Relaxed point defects in Cu2GeSe2S (Cc)

Each is one defect in a periodic cell, named by the atoms that it adds and removes. Nearby atoms may have rearranged, and its site needn't be the most stable one. Unless it was free, the lattice is the bulk crystal's, which may come from another functional.

One S vacancy (Cu16Ge8S7Se16, charge -2), loosely relaxed in r2SCAN:
47
Lattice="-5.5066 -5.7939 6.3326 5.5066 -5.7939 -6.3326 7.8258 -5.7939 6.3395" pbc="T T T"
S 7.751 -8.611 -3.232
Se 4.385 -6.818 -3.173
Ge 6.644 -6.826 -2.376
Cu 3.454 -4.745 -2.375
Cu 3.168 -8.717 -2.274
Se 6.6 -10.748 -0.01
S 3.259 -8.78 0
Se 6.598 -6.785 0.023
Se 3.329 -4.788 0.022
Ge 8.854 -10.491 0.609
Ge 2.124 -10.69 0.734
Cu 5.374 -8.786 0.807
Cu 2.38 -6.864 0.797
Cu 2.143 -2.839 0.791
Se 5.552 -12.669 2.956
Se 5.589 -4.776 3.026
Se 8.962 -10.558 3.114
S -1.038 -8.704 3.104
S 5.581 -8.699 3.101
Se -1.042 -4.772 3.127
Se 2.125 -6.886 3.236
Se 2.133 -10.458 3.439
Ge 4.468 -6.823 3.716
Ge 7.777 -12.63 3.787
Cu 4.549 -10.603 3.768
Ge -2.148 -6.909 3.833
Cu 1.317 -4.699 3.912
Cu 4.355 -14.511 4.005
Cu 7.673 -8.695 4.012
Cu 0.846 -8.635 4.562
Se 4.426 -10.562 6.244
Se -1.813 -6.943 6.212
Se 7.633 -16.303 6.275
S 4.438 -14.436 6.28
Se 7.849 -12.567 6.284
S 7.841 -8.646 6.292
Se 4.528 -6.766 6.253
Ge 0.203 -9.99 6.662
Cu 0.513 -7.455 6.795
Cu 3.419 -12.58 7.041
Ge 6.708 -10.47 6.98
Cu 6.836 -6.805 7.069
Cu 6.535 -14.402 7.179
Cu 3.511 -8.606 7.277
Se 3.397 -12.581 9.489
S 3.381 -8.698 9.486
Cu 2.342 -10.559 10.235

One Se vacancy (Cu16Ge8S8Se15, charge -2), relaxed in r2SCAN:
47
Lattice="-5.5066 -5.7939 6.3326 5.5066 -5.7939 -6.3326 7.8258 -5.7939 6.3395" pbc="T T T"
Se 4.344 -6.774 -3.203
Ge 6.615 -6.844 -2.548
Cu 3.412 -4.675 -2.511
Cu 3.102 -8.684 -2.373
S 3.307 -8.708 -0.102
Se 6.701 -6.793 -0.054
Se 3.244 -4.74 -0.059
Se 6.582 -10.552 -0.025
S 9.961 -8.688 -0.046
Ge 2.18 -10.513 0.645
Ge 8.844 -10.516 0.697
Cu 2.016 -2.836 0.833
Cu 5.385 -8.629 0.859
Cu 2.795 -6.84 0.881
Se 5.63 -12.601 3.111
Se 2.318 -10.562 3.118
Se 8.918 -10.616 3.117
S 5.599 -8.667 3.119
Se 5.605 -4.723 3.115
S 2.243 -2.862 3.114
S -1.05 -8.583 3.157
Se 2.187 -6.757 3.153
Se -1.083 -4.724 3.151
Ge 4.483 -6.836 3.802
Ge -2.21 -6.736 3.799
Cu 4.667 -10.568 3.884
Cu 1.215 -4.698 3.902
Cu 4.356 -14.413 3.997
Cu 1.055 -8.716 3.999
Cu 7.705 -8.719 4.036
Ge 7.85 -12.775 4.233
Se 7.744 -16.369 6.279
Se 4.553 -10.584 6.277
S 7.764 -8.768 6.307
S 1.168 -8.712 6.255
Se -2.158 -6.793 6.285
Se 4.493 -6.813 6.28
Ge 6.957 -10.915 6.846
Ge 0.021 -10.499 6.951
Cu 0.2 -6.861 7.048
Cu 6.789 -6.884 7.05
Cu 3.539 -12.574 7.054
Cu 3.283 -8.735 7.09
Cu 6.334 -14.839 7.4
S 3.399 -8.639 9.337
Se 3.349 -12.576 9.472
Cu 2.437 -10.462 10.196

One Ge vacancy (Cu16Ge7S8Se16, charge -4), relaxed in r2SCAN:
47
Lattice="-5.5066 -5.7939 6.3326 5.5066 -5.7939 -6.3326 7.8258 -5.7939 6.3395" pbc="T T T"
S 7.749 -8.64 -3.215
Se 4.405 -6.808 -3.174
Ge 6.704 -6.733 -2.517
Cu 3.468 -4.729 -2.417
Cu 3.222 -8.675 -2.158
S 9.959 -8.687 -0.066
Se 0.058 -10.576 -0.017
Se 6.568 -10.524 -0.001
S 3.277 -8.888 0.048
Se 0.046 -6.913 -0.029
Se 6.7 -6.799 0.001
Se 3.229 -4.788 -0.012
Ge 8.847 -10.52 0.612
Ge 5.509 -4.717 0.631
Cu 2.411 -6.961 0.681
Cu 5.311 -8.604 0.842
Cu 2.156 -2.767 0.799
Se 2.269 -10.624 3
Se 5.543 -12.591 3.112
Se 8.936 -10.569 3.134
S -1.065 -8.675 3.078
S 5.583 -8.688 3.143
Se 2.173 -6.809 3.143
Se -1.075 -4.768 3.136
Se 5.684 -4.793 3.128
Ge 7.809 -12.701 3.826
Ge 4.447 -6.867 3.8
Cu 4.5 -10.55 3.871
Cu 1.258 -4.722 3.904
Cu 4.354 -14.528 3.98
Cu 1.042 -8.815 4.002
Ge -2.162 -6.906 3.962
Cu 7.678 -8.682 4.059
Se 4.476 -10.576 6.298
S 1.156 -8.697 6.288
S 7.825 -8.629 6.336
Se 4.514 -6.84 6.285
Se -2.199 -6.622 6.281
Ge 6.77 -10.535 6.981
Cu 0.078 -6.847 6.976
Cu 6.564 -14.628 7.123
Cu 3.527 -12.611 7.087
Cu 6.846 -6.725 7.055
Cu 3.249 -8.686 7.187
S 3.478 -8.687 9.444
Se 3.41 -12.598 9.489
Cu 2.492 -10.512 10.329

One Ge vacancy (Cu16Ge7S8Se16, charge -2, atomic moments summing to 1.7 μB), loosely relaxed in r2SCAN:
47
Lattice="-5.5066 -5.7939 6.3326 5.5066 -5.7939 -6.3326 7.8258 -5.7939 6.3395" pbc="T T T"
Se 4.406 -6.788 -3.197
Ge 6.712 -6.749 -2.534
Cu 3.476 -4.721 -2.416
Cu 3.193 -8.647 -2.26
S 3.294 -8.813 -0.06
Se 0.063 -10.563 -0.002
Se 6.574 -10.556 -0.003
S 10.011 -8.706 -0.03
Se 0.063 -6.856 -0.036
Se 6.703 -6.835 -0.018
Se 3.267 -4.775 -0.008
Ge 8.853 -10.518 0.634
Ge 5.545 -4.741 0.634
Cu 2.455 -6.939 0.695
Cu 5.298 -8.624 0.846
Cu 2.162 -2.777 0.805
Se 2.259 -10.605 3.029
Se 5.524 -12.591 3.124
Se 8.953 -10.573 3.139
S -1.059 -8.659 3.107
S 5.573 -8.695 3.139
Se 2.185 -6.808 3.138
Se -1.063 -4.784 3.119
Se 5.63 -4.776 3.144
S 2.246 -2.858 3.119
Ge 7.786 -12.671 3.822
Ge 4.451 -6.868 3.806
Cu 4.502 -10.544 3.881
Cu 1.257 -4.724 3.911
Cu 4.329 -14.496 4.024
Cu 1.052 -8.797 4.018
Cu 7.674 -8.697 4.037
Ge -2.18 -6.893 3.956
Se 4.461 -10.593 6.297
S 1.157 -8.705 6.301
S 7.837 -8.673 6.318
Se 4.51 -6.828 6.306
Se -2.192 -6.634 6.272
Ge 6.743 -10.535 6.982
Cu 0.079 -6.863 6.998
Cu 6.856 -6.747 7.032
Cu 3.524 -12.64 7.082
Cu 6.622 -14.595 7.151
Cu 3.251 -8.718 7.199
Se 3.388 -12.596 9.487
S 3.424 -8.698 9.467
Cu 2.418 -10.542 10.321

One Ge vacancy (Cu16Ge7S8Se16, charge -3, atomic moments summing to 0.8 μB), relaxed in r2SCAN:
47
Lattice="-5.5066 -5.7939 6.3326 5.5066 -5.7939 -6.3326 7.8258 -5.7939 6.3395" pbc="T T T"
S 7.748 -8.644 -3.213
Se 4.403 -6.811 -3.179
Ge 6.701 -6.736 -2.532
Cu 3.471 -4.726 -2.42
Cu 3.22 -8.667 -2.142
Se 0.056 -10.574 -0.049
Se 6.568 -10.531 0
S 10.001 -8.704 -0.037
Se 0.069 -6.874 -0.034
Se 6.704 -6.809 -0.01
Se 3.261 -4.784 -0.006
S 3.25 -8.898 0.061
Ge 8.848 -10.522 0.63
Ge 5.536 -4.724 0.63
Cu 2.425 -6.955 0.69
Cu 5.305 -8.604 0.827
Cu 2.153 -2.781 0.803
Se 2.252 -10.62 2.984
Se 5.536 -12.587 3.114
Se 8.943 -10.569 3.143
S -1.057 -8.666 3.097
S 5.562 -8.694 3.13
Se 2.183 -6.801 3.148
Se -1.081 -4.763 3.136
Se 5.647 -4.773 3.139
Ge 7.802 -12.691 3.822
Ge 4.451 -6.867 3.806
Cu 4.487 -10.548 3.869
Cu 1.249 -4.721 3.907
Cu 4.337 -14.5 4.012
Cu 1.058 -8.808 4.006
Cu 7.66 -8.691 4.042
Ge -2.17 -6.897 3.956
Se 4.465 -10.583 6.291
S 1.165 -8.695 6.294
S 7.826 -8.655 6.321
Se 4.527 -6.827 6.299
Se -2.202 -6.637 6.275
Ge 6.751 -10.534 6.988
Cu 0.078 -6.852 6.981
Cu 6.859 -6.728 7.046
Cu 6.61 -14.627 7.138
Cu 3.532 -12.629 7.074
Cu 3.257 -8.691 7.194
Se 3.401 -12.606 9.476
S 3.476 -8.684 9.458
Cu 2.458 -10.524 10.28

One Ge vacancy (Cu16Ge7S8Se16, charge -1, atomic moments summing to 0.8 μB), loosely relaxed in r2SCAN:
47
Lattice="-5.5066 -5.7939 6.3326 5.5066 -5.7939 -6.3326 7.8258 -5.7939 6.3395" pbc="T T T"
Se 4.397 -6.783 -3.203
Ge 6.708 -6.747 -2.55
Cu 3.476 -4.717 -2.411
Cu 3.196 -8.642 -2.257
S 3.299 -8.793 -0.056
Se 0.108 -10.579 0.006
Se 6.575 -10.561 -0.004
Se 0.058 -6.861 -0.042
Se 6.713 -6.834 -0.033
Se 3.272 -4.774 -0.007
Ge 8.857 -10.525 0.639
Ge 5.554 -4.741 0.632
Cu 2.445 -6.933 0.706
Cu 5.312 -8.618 0.835
Cu 2.162 -2.78 0.807
Se 2.25 -10.587 3.015
Se 5.513 -12.589 3.128
Se 8.957 -10.573 3.143
S -1.055 -8.665 3.102
S 5.567 -8.7 3.13
Se 2.183 -6.798 3.14
Se -1.067 -4.781 3.111
S 2.243 -2.86 3.118
Se 5.63 -4.772 3.151
Ge 7.782 -12.666 3.819
Ge 4.453 -6.866 3.811
Cu 4.492 -10.535 3.88
Ge -2.175 -6.891 3.948
Cu 1.245 -4.718 3.916
Cu 4.323 -14.494 4.032
Cu 1.058 -8.788 4.018
Cu 7.669 -8.699 4.032
S 4.511 -14.503 6.309
Se 4.451 -10.6 6.29
S 1.161 -8.695 6.3
S 7.838 -8.668 6.314
Se 4.512 -6.839 6.314
Se -2.198 -6.633 6.267
Ge 6.744 -10.533 6.972
Cu 0.074 -6.865 7.011
Cu 6.854 -6.735 7.032
Cu 6.634 -14.634 7.146
Cu 3.523 -12.645 7.088
Cu 3.25 -8.733 7.212
Se 3.382 -12.597 9.491
S 3.422 -8.709 9.484
Cu 2.412 -10.551 10.319

One interstitial S atom (Cu16Ge8S9Se16, charge -2), loosely relaxed in r2SCAN:
49
Lattice="-5.5066 -5.7939 6.3326 5.5066 -5.7939 -6.3326 7.8258 -5.7939 6.3395" pbc="T T T"
Se 4.355 -6.834 -3.272
Ge 6.632 -6.886 -2.674
Cu 3.477 -4.772 -2.437
Cu 3.231 -8.762 -2.263
Se 6.657 -6.884 -0.276
Se 6.667 -10.555 -0.009
S 3.282 -8.71 0.002
Se 3.301 -4.806 -0.026
Ge 2.152 -10.554 0.615
Ge 8.915 -10.486 0.723
Cu 2.286 -6.838 0.663
Cu 5.396 -8.689 0.808
Cu 2.049 -2.923 0.786
S 5.671 -8.545 3.045
S 2.267 -2.898 3.048
Se 5.602 -12.578 3.115
Se 2.345 -10.609 3.064
S -1.052 -8.72 3.074
Se 2.203 -6.811 3.073
Se 8.98 -10.536 3.19
Se -0.884 -4.838 3.523
Cu 4.729 -10.435 3.709
Cu 1.06 -8.756 3.812
Ge 7.866 -12.645 3.867
Cu 7.745 -8.611 3.922
Ge -2.01 -6.869 3.914
Se 5.263 -4.715 3.89
Ge 4.372 -6.947 3.969
Cu 1.461 -4.769 3.959
Cu 4.193 -14.178 4.162
Se 4.222 -10.534 6.022
S 1.09 -8.589 6.062
S 7.853 -8.69 6.16
Se 7.725 -16.36 6.258
Se 7.807 -12.478 6.273
S 4.475 -14.388 6.407
Se -2.158 -6.851 6.386
Se 4.432 -6.905 6.421
Ge 0.119 -10.503 6.658
Cu 3.447 -12.516 7.034
Cu 6.804 -6.895 6.977
Cu 6.627 -14.39 7.139
Ge 6.504 -10.369 7.093
Cu 3.089 -8.757 7.101
Cu 0.197 -6.811 7.063
S 1.163 -10.879 8.609
S 3.568 -8.541 9.34
Se 3.597 -12.537 9.485
Cu 3.095 -10.399 10.39

One interstitial Se atom (Cu16Ge8S8Se17, charge -2), loosely relaxed in r2SCAN:
49
Lattice="-5.5066 -5.7939 6.3326 5.5066 -5.7939 -6.3326 7.8258 -5.7939 6.3395" pbc="T T T"
Se 4.438 -6.793 -3.243
Ge 6.727 -6.803 -2.565
Cu 3.502 -4.723 -2.532
Cu 3.321 -8.677 -2.247
S 9.902 -8.671 -0.085
Se 0.07 -6.808 -0.077
Se 6.681 -6.84 -0.066
Se 3.196 -4.772 -0.15
Se 6.605 -10.575 -0.019
S 3.485 -8.709 -0.021
Ge 8.855 -10.528 0.61
Ge 5.427 -4.809 0.566
Cu 2.431 -6.839 0.696
Cu 2.121 -2.82 0.813
Cu 5.492 -8.663 0.935
Ge 1.603 -9.525 1.137
S -0.997 -8.681 3.017
Se 5.607 -4.837 3.01
Se 5.603 -12.655 3.149
Se 8.981 -10.58 3.098
Se 2.199 -6.808 3.125
S 2.278 -2.88 3.079
S 9.044 -14.516 3.229
S 5.655 -8.671 3.166
Se -1.02 -4.804 3.17
Se 2.465 -10.596 3.373
Ge 7.864 -12.683 3.807
Ge 4.451 -6.888 3.838
Cu 4.807 -10.576 3.938
Ge -2.092 -6.945 3.905
Cu 1.301 -4.729 3.899
Cu 4.358 -14.579 3.971
Cu 1.044 -8.748 4.068
Cu 7.736 -8.742 4.07
Se 6.909 -16.497 5.968
Se -1.76 -6.964 6.237
Se 4.509 -10.637 6.314
S 1.2 -8.85 6.331
S 7.789 -8.74 6.34
Se 4.214 -7 6.311
Se -4.141 -5.809 6.321
Ge 6.744 -10.572 7.046
Cu 6.562 -14.461 7.101
Cu 3.464 -12.622 7.071
Cu 6.465 -7.044 7.051
Cu 0.467 -6.904 7.122
Cu 3.18 -8.964 7.368
Se 3.445 -12.666 9.461
Cu 2.464 -10.577 10.097

One interstitial Se atom (Cu16Ge8S8Se17, charge -1, atomic moments summing to 0.8 μB), loosely relaxed in r2SCAN:
49
Lattice="-5.5066 -5.7939 6.3326 5.5066 -5.7939 -6.3326 7.8258 -5.7939 6.3395" pbc="T T T"
Se 4.442 -6.79 -3.242
Ge 6.727 -6.809 -2.548
Cu 3.484 -4.739 -2.513
Cu 3.288 -8.666 -2.264
S 9.901 -8.676 -0.07
Se 6.676 -6.852 -0.058
Se 0.07 -6.806 -0.062
Se 3.219 -4.771 -0.126
Se 6.617 -10.591 -0.018
S 3.462 -8.694 -0.029
Ge 8.861 -10.531 0.626
Ge 5.454 -4.806 0.56
Cu 2.421 -6.827 0.716
Cu 2.144 -2.798 0.796
Cu 5.476 -8.7 0.916
Ge 1.612 -9.515 1.172
S -1.004 -8.7 3.037
Se 5.569 -4.833 3.007
Se 8.975 -10.598 3.114
Se 2.201 -6.806 3.141
S 2.268 -2.879 3.076
Se 5.59 -12.665 3.155
S 5.652 -8.681 3.153
Se -1.02 -4.798 3.178
Se 2.472 -10.61 3.379
Ge 7.848 -12.692 3.808
Ge 4.452 -6.903 3.832
Cu 4.821 -10.58 3.945
Ge -2.1 -6.948 3.882
Cu 1.301 -4.727 3.9
Cu 4.339 -14.574 3.985
Cu 1.059 -8.751 4.06
Cu 7.719 -8.745 4.061
Se 6.939 -16.446 5.94
Se -1.781 -6.929 6.228
Se 4.513 -10.633 6.32
S 1.202 -8.838 6.33
S 7.805 -8.764 6.333
Se 4.286 -6.976 6.316
Se -4.159 -5.822 6.317
Cu 6.581 -6.995 7.032
Cu 6.57 -14.453 7.116
Cu 3.454 -12.617 7.062
Ge 6.738 -10.579 7.059
Cu 0.443 -6.908 7.129
Cu 3.197 -8.929 7.34
Se 3.437 -12.685 9.451
S 3.507 -8.738 9.554
Cu 2.417 -10.611 10.043

One interstitial Ge atom (Cu16Ge9S8Se16, charge +2), relaxed in r2SCAN:
49
Lattice="-5.5066 -5.7939 6.3326 5.5066 -5.7939 -6.3326 7.8258 -5.7939 6.3395" pbc="T T T"
Se 4.343 -6.8 -3.242
Ge 6.616 -6.886 -2.624
Cu 3.448 -4.747 -2.451
Cu 3.235 -8.705 -2.311
Se 6.618 -6.881 -0.157
S 10.024 -8.753 -0.053
S 3.344 -8.709 -0.064
Se 3.245 -4.791 -0.068
Se 6.606 -10.583 -0.046
Se 0.042 -6.84 -0.039
Ge 2.231 -10.519 0.625
Ge 8.852 -10.533 0.642
Ge 5.492 -4.72 0.595
Cu 2.361 -6.858 0.701
Cu 5.412 -8.705 0.834
Cu 2.099 -2.885 0.825
Se 5.496 -12.637 3.113
Se 2.273 -10.583 3.095
Se 8.955 -10.578 3.115
S -1.077 -8.698 3.105
S 5.582 -8.651 3.093
Se 2.17 -6.795 3.093
Se -1.034 -4.759 3.128
S 2.249 -2.903 3.074
S 8.966 -14.361 3.156
Se 5.517 -4.778 3.161
Cu 4.603 -10.542 3.706
Ge 7.734 -12.585 3.835
Ge -2.114 -6.866 3.828
Ge 4.413 -6.867 3.796
Cu 1.018 -8.699 3.938
Cu 1.285 -4.741 3.894
Cu 4.282 -14.504 4.034
Cu 7.612 -8.818 4.035
Se 4.549 -10.596 6.174
S 1.103 -8.649 6.187
Se 7.778 -16.363 6.343
S 7.848 -8.716 6.273
Se -2.142 -6.821 6.288
Se 4.581 -6.756 6.265
Cu 3.493 -12.733 7.02
Ge 6.788 -10.539 7.007
Cu 6.898 -6.869 7.048
Cu 0.169 -6.834 7.046
Cu 3.194 -8.46 7.116
Cu 6.584 -14.449 7.197
Ge 2.59 -10.664 7.934
Se 3.401 -12.707 9.559
Cu 2.515 -10.515 10.337

Se in place of one Cu atom (Cu15Ge8S8Se17, charge +1), relaxed in r2SCAN:
48
Lattice="-5.5066 -5.7939 6.3326 5.5066 -5.7939 -6.3326 7.8258 -5.7939 6.3395" pbc="T T T"
Se 4.379 -6.799 -3.213
Ge 6.659 -6.824 -2.583
Cu 3.391 -4.78 -2.429
Cu 3.256 -8.73 -2.332
Se 6.645 -10.585 -0.081
S 3.385 -8.748 -0.069
S 9.973 -8.72 -0.099
Se 6.747 -6.813 -0.09
Se 0.087 -6.796 -0.047
Se 3.334 -4.774 -0.009
Ge 2.251 -10.576 0.595
Ge 8.893 -10.543 0.64
Cu 2.464 -6.863 0.677
Ge 5.608 -4.774 0.722
Cu 5.484 -8.672 0.802
Cu 2.136 -2.852 0.791
S -1.351 -8.71 2.892
Se 2.335 -10.61 3.009
Se 8.915 -10.584 3.127
S 5.609 -8.685 3.083
Se 2.216 -6.841 3.072
Se -1.02 -4.8 3.088
S 2.237 -2.879 3.058
S 8.956 -14.481 3.223
Se 5.583 -4.8 3.179
Se 5.488 -12.588 3.267
Ge -2.282 -6.828 3.722
Ge 7.786 -12.662 3.832
Ge 4.478 -6.905 3.824
Cu 1.367 -4.782 3.842
Cu 4.579 -10.489 3.884
Cu 4.28 -14.536 3.982
Cu 7.668 -8.716 4.012
Se 0.428 -8.458 4.551
Se -2.098 -6.814 6.217
Se 7.803 -16.405 6.294
Se 4.465 -10.584 6.298
S 7.86 -8.714 6.269
Se 4.562 -6.828 6.299
S 1.258 -8.627 6.811
Cu 6.575 -14.472 6.977
Ge 6.73 -10.519 6.955
Cu 3.547 -12.649 7.055
Cu 6.892 -6.87 7.06
Cu 0.144 -6.687 7.239
Cu 3.449 -8.69 7.312
Se 3.279 -12.579 9.438
Cu 2.381 -10.537 10.235

Cu in place of one S atom (Cu17Ge8S7Se16, charge +1), relaxed in r2SCAN:
48
Lattice="-5.5066 -5.7939 6.3326 5.5066 -5.7939 -6.3326 7.8258 -5.7939 6.3395" pbc="T T T"
S 7.762 -8.638 -3.207
Se 4.345 -6.839 -3.174
Ge 6.602 -6.865 -2.466
Cu 3.413 -4.806 -2.353
Cu 3.18 -8.751 -2.281
Se 6.627 -10.544 -0.062
S 3.313 -8.722 -0.014
S 10.006 -8.716 -0.034
Se 0.028 -6.818 -0.026
Se 6.665 -6.751 -0.033
Se 3.324 -4.802 0.042
Ge 2.204 -10.555 0.638
Ge 8.876 -10.514 0.662
Cu 2.373 -6.849 0.786
Cu 5.39 -8.654 0.873
Cu 2.074 -2.946 0.856
Se 2.296 -10.608 3.146
Se 8.948 -10.578 3.149
S -1.142 -8.751 3.128
S 5.592 -8.701 3.12
Se -1.055 -4.79 3.121
Se 5.627 -4.773 3.08
Se 5.533 -12.682 3.162
Se 2.174 -6.783 3.222
Cu 0.981 -8.724 3.667
Ge 7.811 -12.655 3.83
Ge -2.214 -6.876 3.788
Ge 4.503 -6.849 3.756
Cu 4.64 -10.578 3.888
Cu 1.265 -4.682 3.875
Cu 4.318 -14.581 4.041
Cu 7.67 -8.717 4.024
Cu 1.423 -8.43 6.095
Se 7.761 -16.419 6.318
Se 4.411 -10.612 6.287
S 7.826 -8.729 6.292
Se -2.165 -6.879 6.277
Se 4.536 -6.792 6.261
Ge 0.169 -10.277 6.861
Cu 3.46 -12.671 7.048
Ge 6.696 -10.535 6.974
Cu 6.852 -6.889 7.104
Cu 6.594 -14.515 7.19
Cu 0.033 -6.601 7.178
Cu 3.613 -8.65 7.334
Se 3.349 -12.622 9.463
S 3.394 -8.728 9.526
Cu 2.387 -10.597 10.255

Cu in place of one S atom (Cu17Ge8S7Se16, charge -1), relaxed in r2SCAN:
48
Lattice="-5.5066 -5.7939 6.3326 5.5066 -5.7939 -6.3326 7.8258 -5.7939 6.3395" pbc="T T T"
Se 4.376 -6.852 -3.194
Ge 6.634 -6.918 -2.45
Cu 3.453 -4.805 -2.385
Cu 3.159 -8.739 -2.292
Se 6.604 -10.567 -0.005
S 3.309 -8.729 -0.031
S 9.978 -8.717 -0.046
Se 0.051 -6.779 -0.005
Se 6.655 -6.843 -0.038
Se 3.372 -4.786 -0.011
Ge 2.183 -10.607 0.594
Ge 8.857 -10.51 0.686
Cu 2.454 -6.833 0.778
Cu 2.092 -2.953 0.829
Cu 5.374 -8.682 0.862
S -1.148 -8.743 3.064
S 5.574 -8.681 3.124
Se -1.053 -4.787 3.149
Se 5.618 -4.811 3.068
S 2.266 -2.893 3.102
S 8.87 -14.505 3.206
Se 5.493 -12.619 3.186
Se 2.284 -10.64 3.16
Se 8.945 -10.586 3.177
Se 2.187 -6.783 3.175
Cu 0.977 -8.748 3.614
Ge -2.186 -6.894 3.838
Ge 4.495 -6.817 3.799
Ge 7.77 -12.649 3.851
Cu 1.269 -4.709 3.93
Cu 4.348 -14.589 4.021
Cu 4.611 -10.511 3.96
Cu 7.658 -8.72 4.029
Cu 1.429 -8.312 5.967
Se 7.687 -16.394 6.311
S 7.821 -8.725 6.301
Se -2.035 -6.935 6.311
Se 4.526 -6.769 6.338
Se 4.362 -10.585 6.352
Ge 0.282 -10.22 6.808
Ge 6.67 -10.518 7.002
Cu 6.572 -14.446 7.135
Cu 3.451 -12.684 7.069
Cu 6.843 -6.88 7.064
Cu 0.15 -6.767 7.172
Cu 3.453 -8.6 7.329
Se 3.366 -12.615 9.497
Cu 2.362 -10.589 10.264

Cu in place of one S atom (Cu17Ge8S7Se16, charge -3), loosely relaxed in r2SCAN:
48
Lattice="-5.5066 -5.7939 6.3326 5.5066 -5.7939 -6.3326 7.8258 -5.7939 6.3395" pbc="T T T"
S 7.749 -8.607 -3.201
Se 4.41 -6.834 -3.138
Cu 3.468 -4.748 -2.408
Cu 3.193 -8.765 -2.275
Ge 6.64 -6.848 -2.301
S 9.95 -8.66 -0.052
Se 6.625 -10.84 -0.005
S 3.251 -8.87 -0.011
Se 3.295 -4.786 -0.024
S 0.07 -2.894 -0.035
Se 6.534 -7.001 0.087
Cu 2.388 -6.905 0.621
Ge 8.859 -10.495 0.674
Ge 2.156 -10.738 0.839
Cu 5.328 -8.962 0.826
Cu 2.183 -2.813 0.827
Se 5.557 -12.71 2.96
S -1.138 -8.693 3.009
Se 2.217 -6.745 3.027
S 5.601 -8.755 3.096
Se 5.544 -4.869 3.098
S 8.897 -14.497 3.206
Se 8.945 -10.568 3.176
Se -1.023 -4.798 3.171
Se 2.132 -10.439 3.599
Ge 7.763 -12.653 3.821
Cu 4.589 -10.652 3.756
Ge -2.186 -6.875 3.795
Ge 4.477 -6.903 3.809
Cu 1.336 -4.7 3.946
Cu 4.353 -14.534 4.009
Cu 7.672 -8.697 4.042
Cu 0.74 -8.235 4.11
Cu 2.003 -9.327 5.765
Se 7.739 -16.378 6.235
Se 4.136 -10.498 6.227
Se -1.876 -6.901 6.173
Se 7.859 -12.604 6.26
Se 4.639 -6.665 6.373
Cu 0.604 -7.539 6.623
Ge 0.145 -10.245 6.885
Cu 3.37 -12.628 7.027
Ge 6.598 -10.457 6.963
Cu 6.566 -14.463 7.068
Cu 6.969 -6.848 7.126
Cu 3.488 -8.391 7.368
Se 3.366 -12.591 9.46
Cu 2.337 -10.57 10.181

Cu in place of one Se atom (Cu17Ge8S8Se15, charge +1), loosely relaxed in r2SCAN:
48
Lattice="-5.5066 -5.7939 6.3326 5.5066 -5.7939 -6.3326 7.8258 -5.7939 6.3395" pbc="T T T"
S 7.808 -8.642 -3.173
Se 4.387 -6.809 -3.169
Cu 3.457 -4.74 -2.582
Ge 6.662 -6.82 -2.476
Cu 3.185 -8.723 -2.33
S 3.39 -8.768 -0.066
Cu 2.92 -4.803 -0.131
S 0.064 -2.997 -0.069
Se 6.686 -10.597 -0.001
Se 0.072 -6.781 -0.048
Se 6.677 -6.737 -0.036
Ge 5.197 -4.747 0.502
Ge 2.203 -10.542 0.647
Ge 8.96 -10.515 0.634
Cu 5.492 -8.663 0.809
Cu 2.238 -7.077 0.824
Cu 1.987 -2.651 0.946
Se 5.611 -4.777 3.041
Se 5.558 -12.591 3.139
Se 2.313 -10.548 3.123
S 5.601 -8.674 3.092
Se 2.242 -6.744 3.141
Se 8.982 -10.548 3.181
S -1.036 -8.669 3.156
Se -1.018 -4.783 3.161
Ge 7.819 -12.654 3.788
Ge -2.214 -6.86 3.814
Ge 4.526 -6.83 3.801
Cu 4.636 -10.528 3.899
Cu 1.296 -4.694 3.933
Cu 4.423 -14.525 4.026
Cu 1.064 -8.68 4.036
Cu 7.654 -8.691 4.005
Se 7.751 -16.392 6.308
S 4.53 -14.452 6.295
Se 4.44 -10.563 6.303
S 1.096 -8.813 6.29
Se 4.556 -6.858 6.293
Se -2.074 -6.798 6.285
Ge 6.693 -10.546 7.028
Cu 3.521 -12.615 7.088
Cu 0.258 -6.893 7.06
Cu 6.911 -6.915 7.06
Cu 6.609 -14.467 7.212
Cu 3.193 -8.698 7.18
Se 3.348 -12.585 9.489
S 3.424 -8.683 9.451
Cu 2.411 -10.518 10.233

Cu in place of one Se atom (Cu17Ge8S8Se15, charge -1), relaxed in r2SCAN:
48
Lattice="-5.5066 -5.7939 6.3326 5.5066 -5.7939 -6.3326 7.8258 -5.7939 6.3395" pbc="T T T"
S 7.748 -8.651 -3.205
Se 4.342 -6.748 -3.213
Ge 6.613 -6.837 -2.543
Cu 3.42 -4.64 -2.52
Cu 3.089 -8.623 -2.333
S 3.308 -8.684 -0.075
Se 6.698 -6.794 -0.05
Se 3.238 -4.73 -0.08
Se 6.594 -10.549 -0.022
S 9.971 -8.693 -0.039
Cu 0.118 -6.93 0.058
Ge 2.197 -10.513 0.648
Ge 5.525 -4.708 0.614
Ge 8.851 -10.522 0.704
Cu 2.585 -6.821 0.805
Cu 5.399 -8.636 0.868
Cu 2.035 -2.832 0.854
Se 5.638 -12.61 3.119
Se 2.323 -10.562 3.126
Se 8.911 -10.646 3.147
S 5.59 -8.67 3.129
S -1.045 -8.564 3.106
Se 2.152 -6.758 3.127
Se 5.587 -4.726 3.105
Se -1.1 -4.672 3.228
Ge 4.461 -6.834 3.775
Ge -2.216 -6.74 3.809
Cu 4.667 -10.578 3.901
Cu 1.228 -4.703 3.905
Cu 4.35 -14.41 4.008
Cu 1.035 -8.713 4.001
Ge 7.865 -12.879 4.078
Cu 7.695 -8.741 4.056
S 1.164 -8.711 6.247
Se 7.767 -16.369 6.265
Se 4.552 -10.607 6.302
S 7.777 -8.756 6.332
Se -2.144 -6.796 6.294
Se 4.501 -6.792 6.255
Ge 6.878 -10.759 7.034
Cu 3.292 -8.715 7.037
Cu 0.203 -6.852 7.047
Cu 6.786 -6.871 7.049
Cu 3.522 -12.596 7.068
Cu 6.464 -14.676 7.285
S 3.428 -8.716 9.284
Se 3.342 -12.614 9.481
Cu 2.425 -10.503 10.18
